Relaxed point defects in Al2SiO5 (Pnma)

Each is one defect in a periodic cell, named by the atoms that it adds and removes. Nearby atoms may have rearranged, and its site needn't be the most stable one. Unless it was free, the lattice is the bulk crystal's, which may come from another functional.

One interstitial He atom (Al8HeO20Si4), relaxed in r2SCAN with the lattice free:
33
Lattice="-0.0019 5.7666 0.0061 -0.0474 0.0079 7.5372 7.6891 5.7641 -0.0425" pbc="T T T"
Al 0.051 2.881 0.015
Al 0.058 5.768 0.027
O 3.959 4.361 0.069
O 6.043 5.687 0.968
Al 5.076 7.2 1.049
O 6.021 8.727 0.952
O 0.564 1.449 1.095
He 2.795 2.672 1.07
O 0.74 4.312 1.082
Si 5.125 4.329 1.134
O 4.317 7.218 2.638
Al 1.144 1.449 2.75
Si 1.167 4.338 2.668
O 4.497 4.322 2.653
O 2.08 5.691 2.868
O 2.03 2.986 2.994
O 7.569 10.136 3.54
Al 3.818 2.89 3.747
Al 3.825 5.772 3.732
O 7.636 7.214 3.918
O 5.521 5.858 4.704
O 5.523 8.576 4.709
O 3.343 4.341 4.818
O 3.134 7.203 4.787
Al 6.458 10.103 4.844
Si 6.421 7.214 4.924
Si 2.645 7.207 6.346
Al 2.678 4.337 6.425
O 7.179 10.099 6.44
O 6.989 7.213 6.463
O 1.739 2.803 6.569
O 1.729 5.857 6.602
O 3.95 7.179 7.245
